Relaxed structures from a DFT study of a vacancy of W in free-standing monolayer 2H-WSe2

They can include metastable forms and reference structures, such as a clean host or a free molecule. Learned potentials proposed many of the starting structures, and made any amorphous part.

A slab (Se72W35, charge +1, net moment 3 μB), relaxed in HSE06:
107
Lattice="19.7233 0 0 -9.8616 17.0809 0 0 0 19" pbc="T T F"
Se 6.567 1.897 7.832
Se 9.862 1.898 7.831
Se 13.156 1.897 7.833
Se 4.927 4.74 7.836
Se 8.217 4.74 7.835
Se 11.507 4.74 7.836
Se 14.797 4.74 7.837
Se -1.644 4.812 7.812
Se 1.643 4.812 7.811
Se -3.292 7.606 7.835
Se 0 7.62 7.836
Se 3.292 7.606 7.834
Se 6.575 7.584 7.832
Se 9.862 7.582 7.833
Se 13.149 7.584 7.833
Se -4.928 10.434 7.831
Se -1.643 10.447 7.831
Se 1.643 10.447 7.831
Se 4.928 10.433 7.83
Se 8.214 10.422 7.834
Se 11.509 10.423 7.834
Se -6.554 13.266 7.82
Se -3.281 13.279 7.834
Se 0 13.286 7.83
Se 3.281 13.279 7.833
Se 6.554 13.266 7.819
Se 9.862 13.26 7.827
Se -4.906 16.109 7.812
Se -1.641 16.132 7.834
Se 1.641 16.132 7.834
Se 4.906 16.111 7.813
Se 0 1.946 7.925
Se 3.246 1.882 7.861
Se 16.476 1.882 7.862
Se -8.242 16.125 7.912
Se 8.244 16.126 7.914
W 6.571 -0.001 9.495
W 9.861 0.004 9.495
W 13.151 -0.001 9.496
W 4.922 2.84 9.496
W 8.215 2.84 9.496
W 11.508 2.84 9.496
W 14.801 2.839 9.498
W -1.636 2.963 9.501
W 1.635 2.965 9.501
W -3.289 5.709 9.499
W 0 5.724 9.5
W 3.289 5.709 9.498
W 6.57 5.69 9.497
W 9.862 5.687 9.497
W 13.154 5.69 9.498
W 4.937 8.542 9.497
W 8.217 8.528 9.496
W 11.507 8.528 9.497
W 14.786 8.542 9.498
W -1.648 8.557 9.498
W 1.648 8.557 9.498
W -6.568 11.376 9.496
W -3.287 11.384 9.497
W 0 11.393 9.497
W 3.287 11.384 9.496
W 6.567 11.375 9.495
W 9.861 11.37 9.495
W -4.924 14.231 9.495
W -1.639 14.232 9.496
W 1.64 14.232 9.496
W 4.924 14.231 9.495
W 8.202 14.169 9.492
W 11.522 14.169 9.492
W -6.53 17.015 9.495
W 6.531 17.015 9.496
Se 3.25 1.88 11.134
Se 16.474 1.88 11.136
Se 0.001 1.962 11.093
Se -8.251 16.135 11.063
Se 8.253 16.135 11.061
Se 6.568 1.895 11.159
Se 9.861 1.897 11.16
Se 13.154 1.895 11.16
Se 4.929 4.74 11.159
Se 8.217 4.739 11.157
Se 11.506 4.739 11.158
Se 14.795 4.74 11.16
Se -1.645 4.814 11.189
Se 1.646 4.814 11.189
Se -3.293 7.608 11.162
Se 0 7.622 11.162
Se 3.293 7.607 11.161
Se 6.576 7.585 11.161
Se 9.862 7.582 11.16
Se 13.148 7.585 11.162
Se -4.929 10.435 11.163
Se -1.643 10.448 11.163
Se 1.644 10.448 11.163
Se 4.929 10.435 11.162
Se 8.214 10.424 11.157
Se 11.508 10.424 11.158
Se -6.557 13.27 11.169
Se -3.281 13.28 11.158
Se 0 13.288 11.162
Se 3.281 13.28 11.158
Se 6.557 13.269 11.169
Se 9.862 13.264 11.159
Se -4.905 16.11 11.178
Se -1.641 16.132 11.156
Se 1.64 16.132 11.157
Se 4.905 16.109 11.178

A slab (Se72W35, charge +1, net moment 1 μB), relaxed in HSE06:
107
Lattice="19.7233 0 0 -9.8616 17.0809 0 0 0 19" pbc="T T F"
Se 6.568 1.896 7.836
Se 9.861 1.898 7.834
Se 13.155 1.896 7.835
Se 4.927 4.737 7.839
Se 8.216 4.739 7.839
Se 11.507 4.74 7.839
Se 14.796 4.738 7.839
Se -1.645 4.82 7.807
Se 1.645 4.82 7.807
Se -3.294 7.607 7.836
Se 0 7.623 7.837
Se 3.294 7.607 7.836
Se 6.576 7.584 7.835
Se 9.862 7.582 7.837
Se 13.147 7.584 7.834
Se -4.928 10.433 7.834
Se -1.643 10.446 7.832
Se 1.643 10.446 7.832
Se 4.928 10.433 7.833
Se 8.215 10.424 7.837
Se 11.508 10.424 7.837
Se -6.548 13.264 7.823
Se -3.277 13.277 7.837
Se 0 13.285 7.832
Se 3.277 13.277 7.836
Se 6.548 13.263 7.822
Se 9.862 13.268 7.835
Se -4.894 16.106 7.811
Se -1.638 16.131 7.838
Se 1.638 16.131 7.837
Se 4.893 16.106 7.81
Se 3.241 1.878 7.871
Se 16.482 1.879 7.869
Se 0.001 1.964 7.921
Se -8.229 16.127 7.93
Se 8.229 16.127 7.928
W 9.862 0.004 9.499
W 4.924 2.838 9.501
W 8.215 2.84 9.5
W 11.508 2.84 9.499
W 14.799 2.838 9.499
W -1.633 2.98 9.5
W 1.633 2.981 9.501
W -3.289 5.71 9.5
W 0 5.725 9.499
W 3.289 5.71 9.5
W 6.57 5.69 9.5
W 9.861 5.687 9.5
W 13.153 5.69 9.5
W 4.938 8.541 9.5
W 8.217 8.529 9.5
W 11.507 8.529 9.5
W 14.785 8.541 9.5
W -1.649 8.558 9.499
W 1.649 8.558 9.499
W -6.567 11.375 9.5
W -3.285 11.382 9.499
W 0 11.392 9.499
W 3.285 11.382 9.499
W 6.567 11.375 9.499
W 9.861 11.372 9.499
W -4.918 14.23 9.5
W -1.637 14.231 9.499
W 1.638 14.231 9.499
W 4.918 14.23 9.498
W 8.188 14.165 9.498
W 11.535 14.165 9.499
W -6.513 16.998 9.502
W 6.513 16.999 9.499
W -3.286 17.079 9.5
W 3.286 17.079 9.498
Se 3.242 1.879 11.131
Se 16.481 1.879 11.13
Se 0 1.967 11.081
Se -8.229 16.128 11.069
Se 8.231 16.13 11.066
Se 6.569 1.895 11.164
Se 9.862 1.898 11.164
Se 13.155 1.895 11.163
Se 4.928 4.739 11.161
Se 8.216 4.739 11.161
Se 11.507 4.739 11.16
Se 14.796 4.738 11.16
Se -1.645 4.82 11.192
Se 1.645 4.82 11.193
Se -3.294 7.607 11.163
Se 0 7.623 11.162
Se 3.294 7.608 11.163
Se 6.576 7.584 11.165
Se 9.861 7.582 11.163
Se 13.147 7.584 11.165
Se -4.928 10.433 11.165
Se -1.643 10.446 11.166
Se 1.643 10.447 11.166
Se 4.928 10.433 11.165
Se 8.215 10.425 11.162
Se 11.508 10.425 11.162
Se -6.548 13.265 11.176
Se -3.277 13.277 11.162
Se 0 13.285 11.165
Se 3.277 13.277 11.161
Se 6.548 13.265 11.175
Se 9.861 13.27 11.162
Se -4.892 16.105 11.189
Se -1.637 16.131 11.161
Se 1.638 16.131 11.16
Se 4.893 16.106 11.187

A slab (Se72W35, net moment 2 μB), relaxed in HSE06:
107
Lattice="19.7233 0 0 -9.8616 17.0809 0 0 0 19" pbc="T T F"
Se -6.546 13.245 7.737
Se 6.546 13.244 7.736
Se 9.862 13.222 7.723
Se 3.2 1.891 7.849
Se 6.546 1.9 7.786
Se 9.861 1.898 7.779
Se 13.177 1.9 7.785
Se 16.522 1.891 7.846
Se 4.91 4.732 7.801
Se 8.21 4.732 7.788
Se 11.513 4.733 7.788
Se 14.813 4.733 7.801
Se -1.636 4.8 7.823
Se 1.636 4.799 7.823
Se -3.285 7.605 7.793
Se 0 7.617 7.802
Se 3.285 7.605 7.793
Se 6.567 7.571 7.784
Se 9.862 7.567 7.779
Se 13.156 7.571 7.784
Se -4.924 10.425 7.771
Se -1.642 10.445 7.78
Se 1.641 10.445 7.779
Se 4.924 10.425 7.77
Se 8.208 10.402 7.765
Se 11.515 10.402 7.766
Se -3.282 13.28 7.767
Se 0 13.289 7.769
Se 3.282 13.28 7.766
Se -8.243 16.067 7.756
Se -4.937 16.121 7.754
Se -1.648 16.135 7.773
Se 1.647 16.135 7.772
Se 4.937 16.121 7.753
Se 8.242 16.065 7.752
Se -0.001 1.907 7.978
W 9.862 0 9.434
W 8.209 2.833 9.444
W 11.514 2.833 9.444
W 9.862 5.677 9.446
W 4.935 8.544 9.447
W 8.216 8.518 9.438
W 11.507 8.518 9.438
W 14.788 8.544 9.447
W -3.29 11.389 9.435
W 0 11.401 9.44
W 3.29 11.389 9.435
W 6.569 11.37 9.426
W 9.861 11.354 9.415
W 13.154 11.37 9.426
W -4.934 14.227 9.419
W -1.644 14.235 9.431
W 1.644 14.235 9.43
W 4.934 14.227 9.418
W 8.213 14.161 9.377
W 11.511 14.16 9.379
W -6.587 17.007 9.439
W 6.588 17.007 9.437
W -3.301 17.076 9.433
W 3.3 17.076 9.432
W 4.904 2.833 9.463
W 14.819 2.833 9.462
W -1.602 2.954 9.528
W 1.601 2.954 9.532
W -3.295 5.726 9.469
W 3.295 5.727 9.469
W 6.565 5.68 9.452
W 13.158 5.68 9.452
W 0 5.75 9.492
W -1.646 8.566 9.457
W 1.646 8.566 9.457
Se -8.335 16.154 10.936
Se 8.336 16.157 10.933
Se 3.239 1.858 11.111
Se 6.562 1.882 11.107
Se 9.862 1.888 11.102
Se 13.162 1.882 11.106
Se 16.485 1.858 11.109
Se 4.927 4.735 11.123
Se 8.216 4.729 11.107
Se 11.507 4.729 11.107
Se 14.797 4.735 11.122
Se -3.297 7.627 11.123
Se 3.297 7.627 11.123
Se 6.576 7.583 11.108
Se 9.862 7.576 11.103
Se 13.147 7.583 11.108
Se 0 7.652 11.135
Se -4.935 10.445 11.102
Se 4.935 10.445 11.101
Se 8.218 10.423 11.088
Se 11.505 10.423 11.088
Se -1.647 10.466 11.109
Se 1.647 10.466 11.108
Se -6.58 13.279 11.082
Se -3.293 13.289 11.09
Se 0 13.298 11.098
Se 3.293 13.289 11.089
Se 6.58 13.279 11.081
Se 9.861 13.263 11.056
Se -4.933 16.105 11.098
Se -1.648 16.131 11.092
Se 1.649 16.131 11.092
Se 4.934 16.105 11.096
Se -1.66 4.847 11.169
Se 1.66 4.849 11.17
Se 0.001 2.133 11.277

A slab (Se72W35, net moment 4 μB), relaxed in HSE06:
107
Lattice="19.7233 0 0 -9.8616 17.0809 0 0 0 19" pbc="T T F"
Se 3.29 1.903 7.841
Se 6.58 1.9 7.839
Se 9.868 1.898 7.837
Se 13.163 1.894 7.84
Se 8.223 4.744 7.839
Se 11.512 4.74 7.842
Se 14.803 4.734 7.84
Se -1.636 4.794 7.816
Se 1.647 4.79 7.819
Se 4.934 4.753 7.838
Se -3.291 7.601 7.839
Se 0 7.612 7.837
Se 3.288 7.604 7.834
Se 6.576 7.59 7.837
Se 9.864 7.587 7.839
Se 13.151 7.586 7.837
Se -4.934 10.44 7.836
Se -1.649 10.445 7.834
Se 1.635 10.443 7.835
Se 4.921 10.431 7.834
Se 8.213 10.431 7.838
Se 11.506 10.432 7.839
Se -6.569 13.285 7.824
Se -3.291 13.287 7.839
Se -0.009 13.286 7.834
Se 3.269 13.274 7.837
Se 6.536 13.259 7.819
Se 9.859 13.28 7.84
Se -4.928 16.127 7.824
Se -1.647 16.134 7.836
Se 1.634 16.13 7.839
Se 4.892 16.101 7.815
Se 0.019 1.906 7.922
Se 16.489 1.867 7.872
Se 8.219 16.11 7.92
Se -8.28 16.167 7.921
W 3.324 0.005 9.497
W 9.856 0.002 9.5
W 8.226 2.847 9.5
W 11.515 2.839 9.501
W 14.811 2.836 9.501
W -1.597 2.939 9.501
W 1.683 2.924 9.499
W 4.937 2.854 9.499
W -3.283 5.701 9.5
W -0.001 5.718 9.5
W 3.29 5.714 9.499
W 6.578 5.696 9.5
W 9.866 5.691 9.5
W 13.16 5.689 9.501
W 4.93 8.541 9.499
W 8.218 8.536 9.5
W 11.509 8.534 9.5
W 14.787 8.543 9.5
W -1.647 8.553 9.5
W 1.645 8.552 9.499
W -6.573 11.39 9.499
W -3.291 11.388 9.499
W -0.008 11.391 9.499
W 3.278 11.38 9.499
W 6.558 11.374 9.499
W 9.859 11.378 9.498
W -4.938 14.238 9.497
W -1.646 14.237 9.499
W 1.631 14.23 9.499
W 4.91 14.222 9.499
W 8.171 14.161 9.498
W 11.52 14.2 9.497
W 6.518 16.994 9.5
W -3.289 17.078 9.499
W 3.283 17.074 9.5
Se 0.021 1.906 11.077
Se 16.49 1.866 11.129
Se 8.222 16.111 11.075
Se -8.278 16.166 11.074
Se 3.29 1.902 11.155
Se 6.579 1.899 11.159
Se 9.867 1.898 11.163
Se 13.163 1.893 11.161
Se 8.222 4.744 11.161
Se 11.512 4.74 11.16
Se 14.803 4.734 11.162
Se -1.635 4.794 11.185
Se 1.647 4.79 11.179
Se 4.934 4.752 11.16
Se -3.29 7.602 11.161
Se 0 7.613 11.162
Se 3.288 7.604 11.164
Se 6.576 7.591 11.162
Se 9.864 7.588 11.161
Se 13.151 7.587 11.163
Se -4.934 10.441 11.162
Se -1.649 10.446 11.164
Se 1.635 10.443 11.163
Se 4.921 10.431 11.164
Se 8.213 10.432 11.16
Se 11.506 10.433 11.159
Se -6.569 13.286 11.172
Se -3.292 13.288 11.158
Se -0.01 13.286 11.163
Se 3.269 13.274 11.161
Se 6.538 13.26 11.179
Se 9.859 13.28 11.155
Se -4.929 16.126 11.172
Se -1.648 16.133 11.162
Se 1.633 16.129 11.16
Se 4.892 16.1 11.184

A slab (Se72W35), relaxed in HSE06:
107
Lattice="19.7233 0 0 -9.8616 17.0809 0 0 0 19" pbc="T T F"
Se -6.492 13.224 7.714
Se 6.491 13.228 7.73
Se 9.858 13.304 7.701
Se -8.074 16.057 7.651
Se 8.11 16.069 7.709
Se 6.56 1.909 7.796
Se 9.864 1.906 7.793
Se 13.167 1.908 7.806
Se 4.915 4.738 7.818
Se 8.213 4.746 7.799
Se 11.512 4.744 7.801
Se 14.809 4.732 7.825
Se -3.278 7.582 7.813
Se 0 7.582 7.829
Se 3.279 7.585 7.814
Se 6.567 7.582 7.796
Se 9.861 7.585 7.785
Se 13.156 7.579 7.794
Se -4.908 10.412 7.776
Se -1.633 10.422 7.795
Se 1.636 10.424 7.798
Se 4.909 10.415 7.784
Se 8.205 10.428 7.759
Se 11.515 10.426 7.754
Se -3.255 13.267 7.766
Se 0.002 13.273 7.783
Se 3.259 13.269 7.777
Se -4.882 16.125 7.752
Se -1.629 16.131 7.778
Se 1.634 16.131 7.784
Se 4.894 16.128 7.773
Se 3.22 1.898 7.859
Se 16.505 1.891 7.884
Se -1.63 4.746 7.869
Se 1.629 4.751 7.863
Se -0.001 1.76 8.076
W -8.133 14.239 9.305
W 8.131 14.237 9.322
W 9.861 0.001 9.447
W 8.218 8.546 9.442
W 11.506 8.546 9.439
W -6.561 11.373 9.418
W -3.279 11.38 9.443
W 6.562 11.373 9.429
W 9.861 11.405 9.387
W -4.905 14.22 9.409
W -1.635 14.229 9.441
W 1.634 14.229 9.447
W 4.904 14.219 9.426
W -6.524 17.021 9.436
W -3.267 17.079 9.44
W 13.128 -0.001 9.451
W 4.92 2.84 9.478
W 8.215 2.846 9.456
W 11.508 2.846 9.461
W 14.802 2.838 9.493
W -3.294 5.709 9.496
W 0.001 5.717 9.526
W 3.295 5.708 9.493
W 6.572 5.692 9.466
W 9.861 5.695 9.456
W 13.151 5.692 9.469
W -4.931 8.538 9.459
W -1.644 8.546 9.478
W 1.644 8.546 9.48
W 4.931 8.538 9.463
W 0 11.385 9.457
W 3.279 11.38 9.451
W 6.522 17.021 9.475
W -1.608 2.9 9.584
W 1.607 2.899 9.569
Se -8.265 16.179 10.915
Se 9.867 13.376 10.962
Se 8.24 16.171 10.963
Se 3.276 1.851 11.136
Se 6.578 1.886 11.119
Se 9.859 1.896 11.116
Se 13.139 1.887 11.13
Se 4.94 4.74 11.141
Se 8.222 4.744 11.12
Se 11.5 4.746 11.122
Se 14.782 4.745 11.147
Se -3.299 7.616 11.142
Se 3.298 7.613 11.143
Se 6.586 7.6 11.119
Se 9.862 7.604 11.105
Se 13.137 7.603 11.117
Se -4.935 10.447 11.104
Se 4.934 10.443 11.112
Se -1.647 10.452 11.124
Se 1.644 10.451 11.128
Se 8.237 10.466 11.081
Se 11.49 10.468 11.075
Se -6.575 13.293 11.053
Se -3.284 13.282 11.096
Se -0.003 13.286 11.114
Se 3.279 13.28 11.107
Se 6.574 13.289 11.071
Se -4.889 16.098 11.094
Se -1.636 16.125 11.107
Se 1.63 16.125 11.113
Se 4.875 16.096 11.116
Se 16.444 1.861 11.159
Se -1.663 4.818 11.201
Se 1.665 4.812 11.196
Se 0 7.629 11.16
Se 0.003 2.105 11.349

A slab (Se72W35, charge +2, net moment 2 μB), relaxed in HSE06:
107
Lattice="19.7233 0 0 -9.8616 17.0809 0 0 0 19" pbc="T T F"
Se 6.574 1.9 7.84
Se 9.86 1.902 7.832
Se 13.146 1.901 7.833
Se 4.933 4.744 7.841
Se 8.218 4.745 7.84
Se 11.503 4.746 7.836
Se 14.79 4.746 7.834
Se -1.644 4.797 7.812
Se 1.646 4.795 7.816
Se -3.292 7.599 7.836
Se 0 7.607 7.839
Se 3.292 7.598 7.839
Se 6.578 7.588 7.834
Se 9.861 7.59 7.838
Se 13.145 7.59 7.831
Se -4.926 10.43 7.836
Se -1.641 10.439 7.832
Se 1.64 10.438 7.832
Se 4.926 10.428 7.836
Se 8.219 10.435 7.836
Se 11.505 10.436 7.836
Se -6.529 13.257 7.813
Se -3.273 13.276 7.839
Se -0.001 13.281 7.831
Se 3.271 13.275 7.835
Se 6.53 13.255 7.808
Se -4.887 16.108 7.816
Se -1.636 16.132 7.838
Se 1.632 16.132 7.834
Se 4.884 16.108 7.807
Se 0.001 1.91 7.935
Se 3.264 1.885 7.864
Se 16.46 1.886 7.855
Se 9.863 13.31 7.855
Se -8.201 16.12 7.923
Se 8.197 16.117 7.909
W 6.581 -0.001 9.503
W 9.861 0.009 9.5
W 13.142 -0.001 9.496
W 4.93 2.846 9.506
W 8.22 2.845 9.503
W 11.503 2.845 9.498
W 14.794 2.846 9.497
W -1.642 2.946 9.501
W 1.642 2.946 9.507
W -3.29 5.699 9.499
W 0 5.705 9.502
W 3.29 5.7 9.505
W 6.574 5.696 9.504
W 9.861 5.694 9.501
W 13.149 5.696 9.498
W -1.648 8.549 9.5
W 1.647 8.549 9.501
W 4.938 8.536 9.502
W 8.215 8.54 9.501
W 11.508 8.54 9.5
W 14.784 8.535 9.499
W -6.571 11.381 9.501
W -3.281 11.378 9.501
W 0 11.387 9.5
W 3.281 11.379 9.499
W 6.571 11.381 9.498
W 9.862 11.388 9.499
W -8.131 14.187 9.5
W -4.92 14.227 9.503
W -1.633 14.232 9.501
W 1.633 14.232 9.498
W 4.92 14.228 9.495
W 8.131 14.187 9.494
W -6.491 17.03 9.506
W 6.491 17.03 9.494
Se -0.002 1.924 11.087
Se 3.265 1.885 11.149
Se 16.457 1.883 11.14
Se 9.86 13.313 11.14
Se -8.202 16.123 11.08
Se 8.206 16.126 11.067
Se 6.577 1.899 11.168
Se 9.863 1.901 11.168
Se 13.148 1.899 11.161
Se 4.934 4.746 11.169
Se 8.22 4.745 11.165
Se 11.505 4.745 11.162
Se 14.789 4.744 11.162
Se -1.647 4.797 11.19
Se 1.645 4.798 11.193
Se -3.293 7.599 11.163
Se -0.001 7.609 11.164
Se 3.292 7.601 11.167
Se 6.578 7.591 11.17
Se 9.862 7.591 11.163
Se 13.145 7.589 11.167
Se -4.926 10.429 11.164
Se -1.641 10.439 11.168
Se 1.641 10.44 11.168
Se 4.927 10.432 11.164
Se 8.219 10.437 11.164
Se 11.503 10.436 11.164
Se -6.531 13.257 11.189
Se -3.272 13.275 11.164
Se 0.001 13.281 11.168
Se 3.273 13.277 11.16
Se 6.531 13.26 11.184
Se -4.884 16.106 11.192
Se -1.633 16.131 11.165
Se 1.636 16.132 11.161
Se 4.886 16.108 11.182

A slab (Se72W35, charge -1, net moment 1 μB), relaxed in r2SCAN+rVV10:
107
Lattice="19.7951 0 0 -9.8975 17.143 0 0 0 19" pbc="T T F"
Se 6.574 1.892 7.837
Se 9.897 1.895 7.837
Se 13.218 1.892 7.836
Se 0 2.064 7.823
Se 4.933 4.743 7.839
Se 8.241 4.744 7.839
Se 11.552 4.744 7.839
Se 14.86 4.744 7.839
Se -1.655 4.843 7.826
Se 1.655 4.846 7.825
Se -3.304 7.644 7.832
Se 3.304 7.645 7.833
Se 6.594 7.601 7.836
Se 9.897 7.596 7.835
Se 13.2 7.602 7.836
Se 0 7.664 7.831
Se 8.243 10.448 7.837
Se 11.552 10.449 7.837
Se -4.949 10.474 7.831
Se -1.65 10.493 7.833
Se 1.651 10.493 7.833
Se 4.949 10.474 7.831
Se -6.596 13.314 7.833
Se -3.299 13.329 7.835
Se 0.001 13.339 7.833
Se 3.301 13.33 7.834
Se 6.597 13.315 7.832
Se 9.897 13.282 7.816
Se -4.948 16.166 7.819
Se -1.653 16.187 7.838
Se 1.655 16.187 7.838
Se 4.952 16.169 7.821
Se 3.217 1.874 7.876
Se 16.572 1.878 7.871
Se -8.324 16.171 7.912
Se 8.332 16.176 7.913
W 4.921 2.834 9.501
W 8.237 2.838 9.501
W 11.557 2.839 9.5
W 14.872 2.835 9.5
W -1.61 2.968 9.501
W 1.599 2.973 9.502
W 6.587 5.697 9.501
W 9.897 5.694 9.5
W 13.206 5.698 9.5
W -3.307 5.75 9.5
W 0.001 5.775 9.501
W 3.307 5.75 9.501
W 8.246 8.546 9.5
W 11.548 8.546 9.5
W -4.953 8.576 9.5
W -1.653 8.598 9.501
W 1.653 8.598 9.501
W 4.953 8.577 9.5
W -3.302 11.428 9.5
W 0 11.441 9.5
W 3.303 11.429 9.5
W 6.593 11.41 9.5
W 9.897 11.397 9.5
W 13.203 11.409 9.5
W 8.272 14.213 9.5
W 11.523 14.209 9.5
W -4.945 14.279 9.501
W -1.649 14.281 9.5
W 1.651 14.282 9.5
W 4.947 14.279 9.5
W -6.609 17.04 9.501
W -3.311 17.132 9.501
W 0.001 17.136 9.5
W 3.312 17.133 9.5
W 6.615 17.05 9.5
Se 3.218 1.874 11.127
Se 16.571 1.877 11.13
Se -8.325 16.173 11.088
Se 8.334 16.176 11.085
Se 6.574 1.891 11.164
Se 9.897 1.895 11.164
Se 13.218 1.892 11.164
Se -0.001 2.066 11.182
Se 4.934 4.743 11.163
Se 8.241 4.744 11.162
Se 11.553 4.744 11.162
Se 14.86 4.744 11.162
Se -1.656 4.844 11.175
Se 1.655 4.846 11.178
Se -3.304 7.644 11.169
Se 3.304 7.645 11.169
Se 6.594 7.602 11.165
Se 9.897 7.596 11.165
Se 13.2 7.602 11.164
Se 0 7.664 11.17
Se 8.243 10.449 11.164
Se 11.551 10.449 11.164
Se -4.949 10.474 11.17
Se -1.65 10.493 11.168
Se 1.651 10.493 11.168
Se 4.949 10.475 11.17
Se -6.596 13.314 11.168
Se -3.299 13.329 11.166
Se 0.001 13.339 11.168
Se 3.301 13.33 11.166
Se 6.597 13.315 11.168
Se 9.897 13.282 11.184
Se -4.947 16.166 11.182
Se -1.653 16.187 11.163
Se 1.655 16.187 11.163
Se 4.953 16.169 11.179

A slab (Se72W35, charge -1, net moment 1 μB), relaxed in r2SCAN+rVV10:
107
Lattice="19.7951 0 0 -9.8975 17.143 0 0 0 19" pbc="T T F"
Se 8.123 16.096 7.667
Se 9.884 1.902 7.828
Se 13.194 1.902 7.795
Se 16.542 1.89 7.787
Se -0.015 1.998 7.83
Se 4.94 4.735 7.849
Se 1.656 4.794 7.832
Se 8.24 4.752 7.837
Se 11.544 4.76 7.821
Se 14.852 4.766 7.806
Se -1.654 4.851 7.794
Se -3.305 7.644 7.82
Se 0.001 7.647 7.821
Se 3.302 7.628 7.826
Se 6.599 7.608 7.83
Se 9.898 7.615 7.829
Se 13.195 7.622 7.826
Se -4.947 10.482 7.835
Se -1.655 10.487 7.828
Se 1.641 10.479 7.819
Se 4.94 10.463 7.813
Se 8.256 10.473 7.825
Se 11.553 10.479 7.837
Se -0.015 13.331 7.825
Se 3.273 13.315 7.799
Se 6.569 13.29 7.787
Se 9.932 13.355 7.842
Se -1.661 16.186 7.843
Se 1.622 16.183 7.809
Se 4.88 16.159 7.757
Se 3.237 1.856 7.929
Se 6.574 1.894 7.858
Se -6.589 13.34 7.879
Se -3.304 13.335 7.851
Se -4.949 16.18 7.884
Se -8.349 16.254 8.069
W 14.863 2.842 9.445
W -1.607 2.945 9.421
W 4.923 14.274 9.445
W 8.218 14.269 9.427
W 6.58 17.047 9.388
W 4.934 2.843 9.535
W 11.554 2.85 9.477
W 1.617 2.941 9.55
W 8.242 2.85 9.505
W -3.307 5.739 9.479
W 3.307 5.739 9.5
W 6.593 5.709 9.502
W 9.898 5.709 9.492
W 13.203 5.708 9.48
W -0.001 5.753 9.488
W -4.95 8.575 9.494
W -1.652 8.586 9.491
W 1.651 8.586 9.491
W 4.95 8.574 9.49
W 8.248 8.568 9.491
W 11.547 8.568 9.495
W -6.586 11.409 9.512
W -3.295 11.425 9.506
W -0.001 11.431 9.492
W 3.294 11.424 9.479
W 6.584 11.409 9.477
W 9.898 11.433 9.496
W -4.926 14.275 9.544
W -1.645 14.28 9.507
W 1.643 14.279 9.478
W -3.283 17.138 9.528
W -0.001 17.139 9.492
W 3.281 17.137 9.457
W -8.221 14.276 9.572
W -6.585 17.056 9.598
Se 8.33 16.241 10.937
Se 16.565 1.855 11.045
Se 13.224 1.895 11.124
Se 0.017 1.982 11.127
Se 14.857 4.734 11.131
Se -1.655 4.792 11.144
Se 11.557 4.752 11.145
Se 3.3 13.333 11.136
Se 6.581 13.335 11.114
Se 1.658 16.186 11.142
Se 4.943 16.179 11.105
Se 3.255 1.897 11.195
Se 6.602 1.904 11.188
Se 9.912 1.903 11.155
Se 1.652 4.846 11.179
Se 4.943 4.767 11.174
Se 8.251 4.761 11.162
Se -3.302 7.626 11.155
Se -0.002 7.644 11.158
Se 3.303 7.642 11.162
Se 6.599 7.62 11.158
Se 9.897 7.613 11.156
Se 13.198 7.606 11.153
Se -4.94 10.462 11.173
Se -1.642 10.477 11.164
Se 1.652 10.485 11.155
Se 4.943 10.479 11.151
Se 8.241 10.477 11.151
Se 11.54 10.47 11.165
Se -6.569 13.289 11.204
Se -3.274 13.315 11.188
Se 0.012 13.33 11.16
Se 9.86 13.352 11.155
Se -4.885 16.163 11.228
Se -1.625 16.184 11.176
Se -8.123 16.097 11.333

A slab (Se72W35, charge -1, net moment 3 μB), relaxed in r2SCAN+rVV10:
107
Lattice="19.7951 0 0 -9.8975 17.143 0 0 0 19" pbc="T T F"
Se 3.295 1.916 7.847
Se 6.603 1.906 7.84
Se 9.91 1.902 7.836
Se 13.229 1.893 7.836
Se 14.874 4.74 7.837
Se -1.636 4.81 7.828
Se 1.667 4.822 7.825
Se 4.957 4.769 7.838
Se 8.259 4.757 7.838
Se 11.565 4.751 7.838
Se -3.299 7.633 7.835
Se 0 7.647 7.833
Se 3.302 7.637 7.831
Se 6.603 7.614 7.837
Se 9.906 7.61 7.837
Se 13.206 7.608 7.836
Se -4.955 10.482 7.835
Se -1.659 10.488 7.833
Se 1.637 10.483 7.833
Se 4.934 10.463 7.83
Se 8.245 10.463 7.835
Se 11.549 10.469 7.837
Se -6.604 13.343 7.827
Se -3.312 13.341 7.839
Se -0.015 13.336 7.833
Se 3.275 13.319 7.831
Se 6.553 13.285 7.82
Se 9.888 13.327 7.841
Se -4.963 16.191 7.829
Se -1.66 16.193 7.836
Se 1.637 16.184 7.834
Se 4.915 16.155 7.824
Se 16.59 1.852 7.876
Se 0.051 1.969 7.866
Se 8.216 16.108 7.851
Se -8.341 16.241 7.932
W 3.316 0.009 9.505
W 6.59 -0.001 9.503
W 11.57 2.844 9.499
W 14.891 2.832 9.498
W -1.55 2.925 9.5
W 1.68 2.946 9.506
W 4.956 2.865 9.504
W 8.26 2.853 9.502
W -3.293 5.732 9.5
W 3.314 5.749 9.502
W 6.608 5.713 9.502
W 9.911 5.706 9.5
W 13.219 5.7 9.499
W 0.009 5.754 9.502
W -4.95 8.577 9.5
W -1.652 8.59 9.5
W 1.65 8.587 9.501
W 4.948 8.571 9.501
W 8.253 8.562 9.5
W 11.556 8.561 9.5
W -6.601 11.435 9.5
W -3.307 11.434 9.5
W -0.011 11.435 9.5
W 3.286 11.42 9.5
W 6.576 11.398 9.5
W 9.894 11.415 9.5
W 8.187 14.212 9.496
W -4.964 14.293 9.502
W -1.658 14.29 9.501
W 1.633 14.279 9.499
W 4.921 14.258 9.497
W 11.549 14.262 9.502
W 6.592 17.024 9.495
W -0.005 17.14 9.5
W 3.289 17.129 9.498
Se 16.589 1.849 11.119
Se 0.05 1.978 11.149
Se 8.225 16.116 11.129
Se -8.338 16.238 11.079
Se 3.296 1.917 11.163
Se 6.605 1.906 11.165
Se 9.912 1.901 11.164
Se 13.231 1.892 11.161
Se 14.873 4.738 11.162
Se -1.637 4.81 11.174
Se 1.667 4.826 11.18
Se 4.957 4.771 11.167
Se 8.26 4.758 11.165
Se 11.566 4.75 11.161
Se -3.3 7.633 11.166
Se 0 7.648 11.169
Se 3.302 7.639 11.171
Se 6.604 7.616 11.165
Se 9.907 7.61 11.164
Se 13.206 7.607 11.164
Se -4.955 10.482 11.165
Se -1.659 10.488 11.168
Se 1.638 10.484 11.168
Se 4.934 10.464 11.17
Se 8.245 10.464 11.165
Se 11.549 10.469 11.163
Se -6.604 13.341 11.177
Se -3.31 13.339 11.164
Se -0.014 13.336 11.167
Se 3.277 13.32 11.166
Se 6.554 13.288 11.176
Se 9.884 13.327 11.158
Se -4.96 16.19 11.178
Se -1.657 16.193 11.166
Se 1.639 16.184 11.164
Se 4.918 16.156 11.169
